Relaxed structures from a DFT study of a Si vacancy near the interface of pseudomorphic Si0.75Ge0.25 on Si(001)

They can include metastable forms and reference structures, such as a clean host or a free molecule. Learned potentials proposed many of the starting structures, and made any amorphous part.

A periodic cell (Ge30Si209, charge -1, net moment 1 μB), relaxed in r2SCAN:
239
Lattice="12.174 0 0 0 12.174 0 0 0 32.9198" pbc="T T T"
Si 7.919 0.599 0.698
Si 11.564 1.853 0.702
Si 3.04 3.032 0.72
Si 6.684 4.288 0.7
Ge 10.344 5.477 0.725
Si 1.829 6.682 0.714
Si 5.474 7.924 0.713
Ge 9.124 9.136 0.715
Ge 0.628 10.31 0.697
Si 4.274 11.567 0.719
Ge 0.011 0.024 2.099
Si 3.662 1.215 2.09
Ge 7.315 2.444 2.093
Si 10.97 3.633 2.115
Si 2.41 4.852 2.071
Si 6.113 6.11 2.068
Si 9.749 7.315 2.128
Si 1.227 8.478 2.11
Si 4.865 9.741 2.09
Si 8.482 10.975 2.095
Ge 4.255 5.497 3.448
Si 1.863 0.61 3.476
Si 5.476 1.793 3.47
Si 9.166 3.03 3.493
Si 0.603 4.279 3.469
Si 7.918 6.711 3.458
Si 11.574 7.907 3.485
Si 3.042 9.136 3.456
Si 6.684 10.342 3.467
Ge 10.308 11.567 3.517
Si 3.62 7.331 4.837
Si 7.301 8.514 4.819
Si 2.462 10.962 4.82
Si 6.104 12.165 4.838
Si 9.719 1.245 4.913
Ge 1.209 2.438 4.877
Ge 4.877 3.623 4.883
Ge 8.546 4.878 4.876
Si 12.17 6.089 4.857
Si 10.976 9.715 4.861
Si 7.886 0.636 6.245
Si 1.815 6.719 6.2
Ge 5.478 7.876 6.226
Ge 9.139 9.081 6.242
Si 4.274 11.578 6.175
Si 11.535 1.833 6.289
Si 3.034 3.049 6.285
Si 6.715 4.247 6.277
Si 10.398 5.465 6.282
Ge 0.63 10.383 6.251
Si 3.679 1.184 7.568
Si 7.303 2.439 7.644
Si 2.413 4.918 7.573
Si 6.064 6.032 7.644
Si 1.212 8.508 7.606
Ge 4.883 9.777 7.621
Si 0.028 0.059 7.673
Si 10.981 3.65 7.678
Si 9.721 7.238 7.657
Ge 8.548 10.988 7.654
Si 1.895 0.671 9
Si 5.439 1.857 8.97
Si 9.13 3.032 9.023
Si 0.679 4.255 9.015
Si 4.215 5.413 8.982
Si 7.879 6.632 8.999
Ge 11.565 7.9 9.033
Ge 3.009 9.142 9.036
Si 6.706 10.369 9.031
Si 10.409 11.594 9.051
Si 4.415 3.49 10.342
Ge 6.134 0.064 10.396
Si 9.883 1.269 10.401
Si 1.76 2.614 10.361
Si 8.332 4.788 10.381
Si 0.008 6.036 10.406
Ge 3.614 7.228 10.424
Ge 7.293 8.499 10.393
Si 10.974 9.764 10.427
Si 2.421 11.021 10.39
Ge 11.885 1.887 11.716
Si 6.403 4.168 11.723
Ge 10.245 5.461 11.729
Si 8.021 0.671 11.783
Si 5.455 7.883 11.799
Si 9.136 9.16 11.779
Si 0.647 10.332 11.777
Ge 4.2 11.742 11.828
Si 1.816 6.523 11.856
Si 3.505 1.54 13.097
Si 7.267 2.46 13.117
Si 2.509 4.595 13.111
Si 6.022 6.037 13.147
Si 9.682 7.319 13.13
Si 1.258 8.467 13.108
Si 8.538 10.987 13.143
Ge 10.997 3.648 13.172
Ge 4.855 9.769 13.163
Si 0.075 12.157 13.155
Si 1.883 0.596 14.519
Ge 5.423 1.821 14.519
Si 9.085 3.073 14.493
Si 0.68 4.272 14.527
Si 4.201 5.448 14.524
Si 7.872 6.679 14.494
Ge 11.554 7.934 14.493
Si 3.016 9.105 14.545
Si 6.724 10.367 14.533
Si 10.378 11.579 14.486
Ge 9.705 1.227 15.886
Ge 1.21 2.414 15.922
Si 4.878 3.682 15.925
Si 8.514 4.884 15.884
Ge 0.019 6.074 15.928
Si 3.649 7.287 15.897
Si 7.301 8.516 15.873
Si 10.95 9.778 15.892
Si 2.434 10.945 15.896
Si 6.07 12.152 15.914
Si 9.126 9.131 17.244
Si 7.871 0.593 17.286
Si 11.539 1.83 17.307
Si 3.069 3.052 17.292
Si 6.703 4.274 17.271
Si 10.32 5.47 17.281
Si 1.858 6.71 17.305
Si 5.477 7.916 17.25
Si 0.604 10.359 17.263
Si 4.25 11.546 17.271
Si 3.656 1.211 18.635
Si 7.298 2.439 18.634
Si 6.091 6.099 18.63
Si 9.733 7.312 18.626
Si 1.216 8.537 18.639
Si 4.868 9.73 18.634
Si 8.511 10.944 18.631
Si 12.161 12.171 18.642
Si 10.937 3.657 18.653
Si 2.441 4.87 18.652
Si 1.822 0.611 19.994
Si 5.477 1.825 20.001
Si 9.117 3.04 20.009
Si 0.603 4.265 20
Si 4.269 5.484 20.003
Si 7.911 6.708 19.998
Si 11.562 7.914 19.992
Si 3.042 9.136 20.002
Si 6.69 10.341 20
Si 10.337 11.554 19.999
Si 6.089 -0.001 21.36
Si 9.733 1.211 21.362
Si 1.213 2.436 21.358
Si 4.87 3.654 21.362
Si 8.514 4.875 21.36
Si 12.169 6.09 21.36
Si 3.65 7.308 21.363
Si 7.3 8.523 21.369
Si 10.951 9.734 21.363
Si 2.434 10.962 21.362
Si 7.911 0.605 22.727
Si 11.562 1.824 22.72
Si 3.039 3.047 22.719
Si 6.693 4.263 22.726
Si 10.344 5.479 22.721
Si 1.823 6.698 22.722
Si 5.474 7.915 22.727
Si 9.128 9.129 22.728
Si 0.606 10.348 22.721
Si 4.26 11.57 22.722
Si 12.172 0 24.085
Si 3.65 1.222 24.083
Si 7.304 2.434 24.085
Si 10.954 3.651 24.083
Si 2.431 4.871 24.083
Si 6.083 6.088 24.087
Si 9.737 7.302 24.087
Si 1.215 8.524 24.085
Si 4.867 9.743 24.086
Si 8.521 10.956 24.091
Si 1.824 0.612 25.445
Si 5.476 1.827 25.445
Si 9.129 3.042 25.447
Si 0.606 4.262 25.445
Si 4.257 5.478 25.446
Si 7.912 6.694 25.448
Si 11.563 7.913 25.448
Si 3.041 9.134 25.446
Si 6.693 10.348 25.449
Si 10.348 11.566 25.45
Si 6.084 0.001 26.809
Si 9.739 1.219 26.813
Si 1.217 2.438 26.809
Si 4.868 3.652 26.807
Si 8.519 4.866 26.81
Si 12.172 6.087 26.81
Si 3.65 7.306 26.805
Si 7.305 8.521 26.809
Si 10.957 9.74 26.811
Si 2.434 10.961 26.808
Si 7.909 0.61 28.171
Si 11.567 1.829 28.174
Si 3.045 3.045 28.171
Si 6.692 4.258 28.172
Si 10.345 5.474 28.171
Si 1.827 6.697 28.169
Si 5.478 7.91 28.166
Si 9.13 9.132 28.172
Si 0.611 10.349 28.17
Si 4.258 11.568 28.173
Si 0.006 0.002 29.532
Si 3.653 1.222 29.538
Si 7.299 2.433 29.537
Si 10.957 3.653 29.541
Si 2.437 4.873 29.532
Si 6.079 6.084 29.531
Si 9.734 7.301 29.528
Si 1.222 8.524 29.532
Si 4.872 9.736 29.526
Si 8.521 10.96 29.534
Si 1.829 0.61 30.899
Si 5.476 1.829 30.907
Si 9.125 3.04 30.898
Si 0.615 4.263 30.897
Si 4.257 5.48 30.903
Si 7.904 6.696 30.887
Si 11.565 7.907 30.881
Si 3.055 9.125 30.894
Si 6.691 10.351 30.892
Si 10.352 11.573 30.889
Si 8.497 4.868 32.245
Si 7.277 8.517 32.245
Si 10.956 9.735 32.224
Si 2.474 10.961 32.247
Si 6.09 -0.001 32.264
Si 9.744 1.218 32.265
Si 1.221 2.437 32.263
Si 4.859 3.655 32.272
Si 0.018 6.095 32.251
Si 3.652 7.304 32.273

A periodic cell (Ge30Si209), relaxed in r2SCAN:
239
Lattice="12.174 0 0 0 12.174 0 0 0 32.9198" pbc="T T T"
Si 7.919 0.599 0.692
Si 11.565 1.853 0.697
Si 3.039 3.033 0.716
Si 6.682 4.289 0.694
Ge 10.343 5.477 0.718
Si 1.828 6.684 0.71
Si 5.473 7.926 0.707
Ge 9.123 9.136 0.708
Ge 0.629 10.31 0.691
Si 4.274 11.567 0.716
Ge 0.011 0.023 2.092
Si 3.662 1.214 2.084
Ge 7.313 2.444 2.084
Si 10.97 3.634 2.107
Si 2.408 4.853 2.066
Si 6.112 6.112 2.061
Si 9.748 7.316 2.119
Si 1.226 8.48 2.106
Si 4.865 9.74 2.086
Si 8.481 10.974 2.087
Ge 4.254 5.498 3.44
Si 7.917 6.715 3.447
Si 1.863 0.608 3.468
Si 5.476 1.791 3.463
Si 9.165 3.03 3.479
Si 0.602 4.282 3.463
Si 11.572 7.906 3.478
Si 3.042 9.136 3.451
Si 6.686 10.343 3.461
Ge 10.308 11.563 3.505
Si 3.62 7.331 4.831
Si 7.305 8.516 4.812
Si 2.462 10.961 4.815
Si 6.103 12.163 4.833
Si 9.715 1.241 4.895
Ge 1.208 2.437 4.865
Ge 4.877 3.624 4.872
Ge 8.547 4.881 4.857
Si 12.171 6.092 4.852
Si 10.971 9.712 4.852
Si 7.888 0.633 6.234
Si 1.817 6.721 6.198
Ge 5.48 7.88 6.214
Ge 9.139 9.081 6.242
Ge 0.625 10.373 6.237
Si 4.273 11.576 6.171
Si 11.529 1.829 6.266
Si 3.034 3.048 6.272
Si 6.719 4.251 6.256
Si 10.392 5.469 6.268
Si 0.006 0.047 7.644
Si 3.675 1.185 7.559
Si 7.308 2.444 7.621
Si 10.968 3.644 7.649
Si 2.416 4.914 7.563
Si 6.08 6.038 7.623
Si 1.214 8.51 7.607
Ge 4.883 9.775 7.619
Si 9.728 7.237 7.656
Ge 8.54 10.988 7.652
Si 5.448 1.865 8.946
Si 1.873 0.645 8.961
Si 9.128 3.031 9.009
Si 0.662 4.247 8.98
Si 4.23 5.428 8.954
Si 7.882 6.64 8.995
Ge 11.576 7.889 9.038
Ge 3.011 9.144 9.041
Si 6.695 10.376 9.034
Si 10.405 11.582 9.045
Si 1.677 2.57 10.304
Si 4.477 3.524 10.31
Ge 6.127 0.089 10.39
Si 9.862 1.258 10.385
Si 8.354 4.796 10.369
Si 0.02 6.006 10.402
Ge 3.629 7.22 10.42
Ge 7.293 8.508 10.391
Si 10.976 9.752 10.426
Si 2.404 11.03 10.389
Ge 11.858 1.85 11.702
Si 6.43 4.202 11.713
Ge 10.259 5.451 11.73
Si 8.011 0.68 11.782
Si 1.866 6.401 11.836
Si 5.444 7.933 11.799
Si 9.137 9.159 11.78
Si 0.659 10.278 11.779
Ge 4.158 11.865 11.806
Si 7.272 2.483 13.112
Si 6.03 6.072 13.144
Si 9.689 7.314 13.127
Si 1.285 8.384 13.108
Si 8.535 10.991 13.14
Si 3.462 1.672 13.207
Ge 10.997 3.623 13.167
Si 2.568 4.458 13.218
Ge 4.828 9.849 13.162
Si 0.071 12.123 13.151
Si 1.836 0.614 14.547
Ge 5.447 1.865 14.549
Si 9.088 3.072 14.502
Si 7.88 6.686 14.498
Ge 11.561 7.92 14.489
Si 3.016 9.105 14.538
Si 6.719 10.383 14.53
Si 10.373 11.573 14.489
Si 0.661 4.222 14.559
Si 4.251 5.438 14.557
Ge 9.703 1.222 15.891
Si 8.519 4.887 15.888
Ge 0.03 6.071 15.93
Si 3.65 7.292 15.9
Si 7.297 8.524 15.868
Si 10.954 9.771 15.887
Si 2.434 10.945 15.895
Si 6.062 12.159 15.919
Ge 1.183 2.4 15.986
Si 4.906 3.694 15.982
Si 9.126 9.131 17.239
Si 7.868 0.599 17.291
Si 11.51 1.82 17.346
Si 3.071 3.052 17.313
Si 6.732 4.281 17.308
Si 10.327 5.464 17.283
Si 1.863 6.709 17.31
Si 5.484 7.912 17.252
Si 0.599 10.364 17.262
Si 4.246 11.547 17.275
Si 3.656 1.208 18.648
Si 6.098 6.107 18.647
Si 9.737 7.314 18.623
Si 1.218 8.541 18.638
Si 4.866 9.727 18.634
Si 8.509 10.942 18.63
Si 7.307 2.436 18.655
Si 10.929 3.661 18.673
Si 2.443 4.873 18.665
Si 12.155 12.161 18.66
Si 1.82 0.609 20.003
Si 5.478 1.823 20.011
Si 9.118 3.041 20.032
Si 0.603 4.268 20.01
Si 4.272 5.486 20.012
Si 7.92 6.712 20.007
Si 11.562 7.918 19.992
Si 3.042 9.136 20.004
Si 6.69 10.339 20
Si 10.329 11.55 20.009
Si 9.736 1.208 21.374
Si 1.213 2.436 21.365
Si 4.87 3.654 21.369
Si 8.513 4.878 21.372
Si 12.169 6.095 21.364
Si 3.65 7.31 21.368
Si 7.303 8.526 21.374
Si 10.948 9.732 21.369
Si 2.435 10.961 21.367
Si 6.09 12.169 21.365
Si 7.911 0.603 22.733
Si 11.564 1.823 22.728
Si 3.04 3.047 22.725
Si 6.691 4.264 22.734
Si 10.345 5.482 22.727
Si 1.822 6.701 22.726
Si 5.475 7.916 22.73
Si 9.127 9.13 22.737
Si 0.605 10.348 22.724
Si 4.261 11.568 22.726
Si -0.001 0 24.09
Si 3.651 1.221 24.086
Si 7.303 2.434 24.088
Si 10.954 3.653 24.086
Si 2.43 4.873 24.086
Si 6.081 6.09 24.093
Si 9.736 7.303 24.094
Si 1.214 8.525 24.089
Si 4.868 9.743 24.089
Si 8.522 10.957 24.097
Si 1.826 0.612 25.448
Si 5.476 1.827 25.448
Si 9.129 3.043 25.449
Si 0.606 4.263 25.448
Si 4.255 5.48 25.449
Si 3.041 9.135 25.448
Si 7.91 6.694 25.452
Si 11.563 7.915 25.451
Si 6.693 10.348 25.453
Si 10.349 11.568 25.454
Si 6.084 0.002 26.811
Si 9.74 1.22 26.815
Si 1.217 2.439 26.81
Si 4.867 3.653 26.808
Si 8.518 4.866 26.811
Si 12.172 6.088 26.812
Si 3.649 7.307 26.807
Si 7.304 8.521 26.811
Si 10.957 9.741 26.813
Si 2.435 10.961 26.809
Si 7.909 0.611 28.171
Si 11.567 1.831 28.174
Si 3.044 3.046 28.171
Si 6.691 4.258 28.172
Si 10.344 5.475 28.17
Si 1.826 6.699 28.17
Si 5.477 7.911 28.166
Si 9.13 9.133 28.172
Si 0.611 10.351 28.17
Si 4.258 11.569 28.173
Si 0.006 0.003 29.53
Si 3.653 1.223 29.536
Si 7.299 2.434 29.535
Si 10.956 3.654 29.54
Si 2.436 4.874 29.531
Si 6.078 6.085 29.53
Si 9.734 7.301 29.527
Si 1.222 8.525 29.531
Si 4.872 9.737 29.524
Si 8.521 10.961 29.533
Si 1.829 0.61 30.897
Si 5.475 1.83 30.905
Si 9.125 3.041 30.895
Si 0.615 4.264 30.895
Si 4.256 5.481 30.901
Si 7.903 6.697 30.884
Si 11.565 7.908 30.878
Si 3.054 9.126 30.892
Si 6.691 10.351 30.889
Si 10.352 11.575 30.886
Si 8.496 4.868 32.241
Si 0.018 6.097 32.248
Si 7.276 8.517 32.241
Si 10.955 9.736 32.219
Si 2.475 10.961 32.244
Si 6.09 -0.001 32.26
Si 9.744 1.219 32.261
Si 1.221 2.437 32.259
Si 4.858 3.656 32.269
Si 3.65 7.305 32.27

A periodic cell (Ge30Si209, charge +1, net moment 1 μB), relaxed in r2SCAN:
239
Lattice="12.174 0 0 0 12.174 0 0 0 32.9198" pbc="T T T"
Si 7.918 0.596 0.691
Si 11.564 1.851 0.696
Si 3.039 3.031 0.716
Si 6.682 4.286 0.694
Ge 10.343 5.475 0.718
Si 1.827 6.682 0.709
Si 5.472 7.923 0.707
Ge 9.123 9.133 0.708
Ge 0.628 10.308 0.69
Si 4.273 11.564 0.716
Ge 0.01 0.021 2.091
Si 3.66 1.212 2.085
Ge 7.311 2.442 2.086
Si 10.969 3.633 2.108
Si 2.407 4.852 2.066
Si 6.11 6.11 2.062
Si 9.747 7.314 2.12
Si 1.224 8.478 2.107
Si 4.862 9.738 2.087
Si 8.478 10.972 2.089
Ge 4.253 5.495 3.442
Si 7.916 6.711 3.45
Si 1.862 0.605 3.469
Si 5.475 1.789 3.464
Si 9.165 3.027 3.481
Si 0.602 4.279 3.464
Si 11.573 7.902 3.48
Si 3.041 9.133 3.454
Si 6.683 10.34 3.463
Ge 10.308 11.562 3.505
Si 3.616 7.327 4.836
Si 7.302 8.513 4.815
Si 2.46 10.96 4.819
Si 6.1 12.163 4.837
Si 9.714 1.24 4.898
Ge 1.208 2.435 4.866
Ge 4.874 3.622 4.874
Ge 8.545 4.877 4.86
Si 12.169 6.088 4.856
Si 10.969 9.711 4.853
Si 7.886 0.632 6.237
Si 1.816 6.715 6.206
Ge 5.477 7.876 6.218
Ge 9.138 9.079 6.242
Ge 0.625 10.371 6.24
Si 4.271 11.576 6.177
Si 11.531 1.826 6.269
Si 3.033 3.045 6.275
Si 6.716 4.248 6.261
Si 10.392 5.465 6.272
Si 0.004 0.044 7.648
Si 3.672 1.187 7.567
Si 7.307 2.443 7.626
Si 2.414 4.907 7.572
Si 6.077 6.035 7.63
Si 1.211 8.508 7.61
Ge 4.881 9.773 7.621
Si 10.966 3.64 7.652
Si 9.725 7.236 7.655
Ge 8.538 10.986 7.652
Si 1.871 0.64 8.969
Si 5.447 1.861 8.955
Si 9.128 3.029 9.012
Si 0.659 4.244 8.991
Si 4.226 5.427 8.965
Si 7.883 6.639 8.997
Ge 11.573 7.889 9.039
Ge 3.011 9.143 9.042
Si 6.696 10.371 9.034
Si 10.403 11.58 9.046
Si 1.646 2.556 10.32
Si 4.506 3.531 10.326
Ge 6.126 0.082 10.391
Si 9.852 1.254 10.384
Si 8.362 4.798 10.369
Si 0.016 6.009 10.403
Ge 3.628 7.224 10.422
Ge 7.294 8.507 10.392
Si 10.972 9.751 10.426
Si 2.401 11.024 10.393
Ge 11.839 1.842 11.707
Si 6.446 4.208 11.717
Ge 10.261 5.455 11.733
Si 8.008 0.676 11.783
Si 1.862 6.414 11.834
Si 5.448 7.932 11.799
Si 9.137 9.159 11.781
Si 0.655 10.277 11.778
Ge 4.162 11.851 11.806
Si 7.277 2.482 13.11
Si 6.035 6.074 13.143
Si 9.688 7.316 13.127
Si 1.28 8.389 13.109
Si 8.533 10.99 13.139
Si 0.064 12.12 13.149
Si 3.465 1.664 13.188
Ge 10.993 3.625 13.165
Si 2.566 4.476 13.204
Ge 4.83 9.842 13.163
Si 1.834 0.617 14.535
Ge 5.448 1.869 14.539
Si 9.088 3.072 14.503
Si 0.662 4.223 14.55
Si 4.254 5.442 14.55
Si 7.883 6.689 14.498
Ge 11.56 7.922 14.489
Si 3.016 9.107 14.535
Si 6.72 10.383 14.529
Si 10.37 11.571 14.489
Ge 9.703 1.223 15.889
Si 8.518 4.888 15.886
Ge 0.029 6.072 15.925
Si 3.649 7.294 15.896
Si 7.297 8.525 15.868
Si 10.952 9.772 15.887
Si 2.436 10.949 15.888
Si 6.059 12.16 15.911
Ge 1.186 2.403 15.977
Si 4.902 3.696 15.974
Si 5.485 7.913 17.249
Si 9.126 9.132 17.239
Si 7.867 0.602 17.286
Si 11.513 1.821 17.34
Si 3.071 3.053 17.309
Si 6.73 4.281 17.302
Si 10.327 5.463 17.279
Si 1.864 6.709 17.305
Si 0.601 10.367 17.256
Si 4.246 11.551 17.27
Si 3.655 1.209 18.645
Si 6.095 6.107 18.643
Si 9.736 7.314 18.62
Si 1.217 8.543 18.632
Si 4.864 9.729 18.629
Si 8.506 10.944 18.626
Si 7.304 2.437 18.651
Si 10.929 3.661 18.668
Si 2.442 4.874 18.662
Si 12.156 12.163 18.655
Si 1.82 0.61 20.001
Si 5.477 1.824 20.009
Si 9.117 3.041 20.027
Si 0.602 4.268 20.007
Si 4.272 5.486 20.009
Si 7.919 6.71 20.002
Si 11.562 7.919 19.988
Si 3.042 9.136 20
Si 6.689 10.339 19.997
Si 10.329 11.552 20.004
Si 9.733 1.209 21.371
Si 1.211 2.437 21.363
Si 4.869 3.654 21.367
Si 8.511 4.879 21.369
Si 12.167 6.096 21.361
Si 3.648 7.311 21.365
Si 7.301 8.526 21.37
Si 10.946 9.733 21.365
Si 2.432 10.961 21.364
Si 6.087 12.17 21.362
Si 7.909 0.603 22.73
Si 11.562 1.823 22.726
Si 3.039 3.047 22.723
Si 6.691 4.264 22.732
Si 10.344 5.482 22.724
Si 1.821 6.7 22.724
Si 5.474 7.916 22.728
Si 9.126 9.129 22.733
Si 0.604 10.348 22.722
Si 4.26 11.567 22.724
Si 12.171 0 24.088
Si 3.648 1.221 24.084
Si 7.301 2.434 24.087
Si 10.952 3.654 24.084
Si 2.428 4.873 24.084
Si 6.079 6.09 24.091
Si 9.734 7.303 24.091
Si 1.211 8.525 24.087
Si 4.866 9.743 24.088
Si 8.519 10.956 24.095
Si 1.824 0.611 25.446
Si 5.475 1.826 25.446
Si 9.128 3.042 25.447
Si 0.605 4.262 25.446
Si 4.254 5.479 25.447
Si 11.562 7.913 25.45
Si 3.04 9.133 25.446
Si 7.909 6.693 25.451
Si 6.692 10.347 25.451
Si 10.347 11.566 25.452
Si 6.081 0.001 26.809
Si 9.737 1.22 26.813
Si 1.215 2.438 26.808
Si 4.865 3.652 26.806
Si 8.515 4.866 26.81
Si 12.169 6.087 26.811
Si 3.646 7.306 26.806
Si 7.302 8.521 26.81
Si 10.954 9.74 26.812
Si 2.432 10.961 26.808
Si 7.908 0.609 28.169
Si 11.566 1.829 28.172
Si 3.043 3.045 28.169
Si 6.689 4.257 28.17
Si 10.343 5.473 28.169
Si 1.825 6.697 28.168
Si 5.475 7.909 28.165
Si 9.128 9.132 28.171
Si 0.61 10.349 28.169
Si 4.257 11.567 28.172
Si 0.004 0.002 29.529
Si 3.651 1.222 29.535
Si 7.296 2.433 29.535
Si 10.954 3.653 29.538
Si 2.434 4.872 29.529
Si 6.076 6.084 29.528
Si 9.732 7.3 29.526
Si 1.22 8.524 29.529
Si 4.87 9.736 29.523
Si 8.519 10.96 29.532
Si 1.828 0.608 30.896
Si 5.474 1.827 30.904
Si 9.124 3.038 30.894
Si 0.615 4.261 30.893
Si 4.255 5.478 30.9
Si 7.902 6.695 30.883
Si 11.564 7.905 30.877
Si 3.053 9.124 30.89
Si 6.69 10.349 30.888
Si 10.351 11.572 30.885
Si 8.494 4.867 32.241
Si 0.016 6.095 32.246
Si 7.274 8.515 32.24
Si 10.953 9.735 32.219
Si 2.473 10.959 32.243
Si 9.742 1.217 32.261
Si 1.22 2.436 32.259
Si 4.856 3.654 32.268
Si 3.648 7.304 32.269
Si 6.087 12.172 32.26

A periodic cell (Ge30Si209, charge +2), relaxed in r2SCAN:
239
Lattice="12.174 0 0 0 12.174 0 0 0 32.9198" pbc="T T T"
Si 7.919 0.592 0.691
Si 11.565 1.849 0.695
Si 3.041 3.028 0.716
Si 6.684 4.282 0.694
Ge 10.345 5.472 0.718
Si 1.829 6.679 0.709
Si 5.473 7.92 0.708
Ge 9.124 9.13 0.709
Ge 0.629 10.305 0.69
Si 4.274 11.561 0.716
Ge 0.01 0.02 2.092
Si 3.66 1.21 2.086
Ge 7.311 2.44 2.087
Si 10.97 3.631 2.109
Si 2.407 4.85 2.066
Si 6.109 6.107 2.063
Si 9.748 7.311 2.122
Si 1.225 8.477 2.107
Si 4.862 9.736 2.088
Si 8.477 10.97 2.091
Ge 4.255 5.492 3.444
Si 1.863 0.602 3.47
Si 5.477 1.786 3.466
Si 9.167 3.023 3.482
Si 0.604 4.276 3.466
Si 7.918 6.708 3.452
Si 11.575 7.898 3.482
Si 3.042 9.129 3.457
Si 6.682 10.337 3.466
Ge 10.309 11.559 3.506
Si 3.614 7.323 4.84
Si 7.3 8.509 4.818
Si 2.46 10.958 4.823
Si 6.099 12.161 4.841
Si 9.715 1.238 4.9
Ge 1.209 2.432 4.868
Ge 4.873 3.62 4.877
Ge 8.544 4.873 4.863
Si 12.169 6.084 4.859
Si 10.968 9.709 4.853
Si 7.887 0.629 6.24
Si 1.817 6.709 6.213
Ge 5.477 7.871 6.223
Ge 9.139 9.075 6.243
Ge 0.627 10.367 6.242
Si 4.271 11.575 6.182
Si 11.534 1.823 6.272
Si 3.033 3.041 6.279
Si 6.715 4.245 6.266
Si 10.393 5.461 6.275
Si 3.671 1.187 7.575
Si 7.307 2.441 7.63
Si 2.413 4.899 7.582
Si 6.076 6.031 7.637
Si 1.208 8.504 7.612
Ge 4.879 9.771 7.622
Si 0.002 0.04 7.651
Si 10.966 3.636 7.656
Si 9.723 7.233 7.655
Ge 8.537 10.982 7.652
Si 1.87 0.634 8.975
Si 5.448 1.855 8.962
Si 9.129 3.027 9.015
Si 0.657 4.24 9.001
Si 4.224 5.424 8.975
Si 7.884 6.638 9
Ge 11.571 7.887 9.04
Ge 3.012 9.141 9.042
Si 6.699 10.366 9.033
Si 10.402 11.576 9.046
Si 1.614 2.539 10.335
Si 4.54 3.537 10.341
Ge 6.126 0.074 10.392
Si 9.842 1.248 10.383
Si 8.371 4.8 10.37
Si 0.014 6.011 10.406
Ge 3.628 7.227 10.425
Ge 7.295 8.505 10.393
Si 10.968 9.749 10.427
Si 2.398 11.017 10.396
Ge 11.82 1.835 11.712
Si 6.465 4.214 11.724
Ge 10.264 5.458 11.737
Si 8.005 0.672 11.783
Si 1.86 6.425 11.833
Si 5.452 7.931 11.799
Si 9.137 9.159 11.782
Si 0.652 10.276 11.778
Ge 4.166 11.84 11.805
Si 7.283 2.482 13.11
Si 6.041 6.078 13.145
Si 9.688 7.319 13.129
Si 1.277 8.394 13.111
Si 8.531 10.99 13.138
Si 0.057 12.117 13.149
Si 3.469 1.66 13.168
Ge 10.99 3.627 13.166
Si 2.566 4.492 13.195
Ge 4.833 9.837 13.164
Si 1.833 0.622 14.524
Ge 5.448 1.875 14.53
Si 9.089 3.073 14.506
Si 0.664 4.225 14.542
Si 4.256 5.447 14.545
Si 7.886 6.694 14.501
Ge 11.56 7.924 14.49
Si 3.016 9.11 14.533
Si 6.722 10.385 14.529
Si 10.367 11.571 14.491
Ge 9.704 1.224 15.889
Si 8.517 4.891 15.885
Ge 0.029 6.074 15.922
Si 3.649 7.298 15.894
Si 7.298 8.528 15.869
Si 10.951 9.774 15.888
Si 2.437 10.955 15.881
Si 6.056 12.164 15.904
Ge 1.189 2.408 15.97
Si 4.898 3.699 15.969
Si 5.486 7.916 17.247
Si 9.127 9.135 17.24
Si 7.866 0.606 17.282
Si 11.516 1.823 17.335
Si 3.072 3.056 17.305
Si 6.729 4.283 17.298
Si 10.328 5.465 17.276
Si 1.865 6.71 17.301
Si 0.603 10.371 17.25
Si 4.246 11.557 17.266
Si 3.654 1.214 18.643
Si 7.301 2.441 18.648
Si 6.093 6.109 18.64
Si 9.736 7.317 18.618
Si 1.217 8.547 18.627
Si 4.862 9.733 18.625
Si 8.504 10.949 18.623
Si 10.93 3.664 18.665
Si 2.441 4.877 18.66
Si 12.156 12.167 18.652
Si 1.821 0.613 19.999
Si 5.477 1.827 20.007
Si 9.118 3.043 20.024
Si 0.603 4.27 20.005
Si 4.271 5.488 20.008
Si 7.919 6.711 20
Si 11.564 7.922 19.985
Si 3.042 9.139 19.997
Si 6.689 10.343 19.994
Si 10.329 11.556 20.001
Si 9.732 1.212 21.369
Si 1.209 2.441 21.362
Si 4.867 3.658 21.367
Si 8.51 4.881 21.367
Si 12.167 6.1 21.359
Si 3.647 7.314 21.364
Si 7.299 8.529 21.367
Si 10.944 9.737 21.362
Si 2.43 10.964 21.363
Si 6.085 12.173 21.361
Si 7.909 0.604 22.729
Si 11.563 1.825 22.725
Si 3.039 3.049 22.722
Si 6.691 4.266 22.731
Si 10.344 5.484 22.722
Si 1.822 6.702 22.723
Si 5.475 7.918 22.727
Si 9.126 9.131 22.731
Si 0.603 10.35 22.72
Si 4.26 11.569 22.724
Si 12.169 0.003 24.087
Si 3.646 1.224 24.084
Si 7.3 2.437 24.086
Si 10.95 3.657 24.083
Si 2.426 4.876 24.084
Si 6.078 6.092 24.09
Si 9.732 7.306 24.09
Si 1.21 8.528 24.086
Si 4.864 9.745 24.087
Si 8.517 10.958 24.093
Si 1.824 0.611 25.446
Si 5.475 1.827 25.446
Si 9.128 3.043 25.446
Si 0.605 4.263 25.446
Si 4.255 5.48 25.447
Si 7.909 6.694 25.45
Si 11.562 7.914 25.449
Si 3.04 9.134 25.446
Si 6.692 10.348 25.451
Si 10.347 11.567 25.451
Si 6.08 0.003 26.809
Si 9.736 1.222 26.812
Si 1.214 2.44 26.808
Si 4.864 3.654 26.806
Si 8.514 4.868 26.81
Si 12.168 6.089 26.81
Si 3.645 7.308 26.805
Si 7.301 8.522 26.81
Si 10.953 9.742 26.812
Si 2.431 10.962 26.808
Si 7.909 0.609 28.169
Si 11.567 1.828 28.172
Si 3.044 3.044 28.169
Si 6.69 4.256 28.17
Si 10.344 5.472 28.169
Si 1.825 6.696 28.168
Si 5.476 7.909 28.164
Si 9.129 9.131 28.17
Si 0.611 10.348 28.168
Si 4.258 11.567 28.171
Si 0.004 0.003 29.529
Si 3.65 1.222 29.534
Si 7.296 2.433 29.534
Si 10.954 3.653 29.538
Si 2.434 4.873 29.529
Si 6.075 6.084 29.528
Si 9.731 7.301 29.525
Si 1.219 8.524 29.529
Si 4.869 9.737 29.523
Si 8.518 10.961 29.531
Si 1.83 0.607 30.895
Si 5.476 1.825 30.903
Si 9.126 3.036 30.894
Si 0.616 4.259 30.892
Si 4.256 5.476 30.899
Si 7.903 6.693 30.883
Si 11.565 7.904 30.877
Si 3.054 9.122 30.889
Si 6.691 10.348 30.887
Si 10.352 11.571 30.884
Si 8.495 4.866 32.241
Si 0.016 6.094 32.246
Si 7.273 8.515 32.241
Si 10.953 9.734 32.219
Si 2.473 10.958 32.242
Si 9.742 1.216 32.261
Si 1.22 2.435 32.258
Si 4.856 3.653 32.268
Si 3.648 7.302 32.268
Si 6.087 12.171 32.26
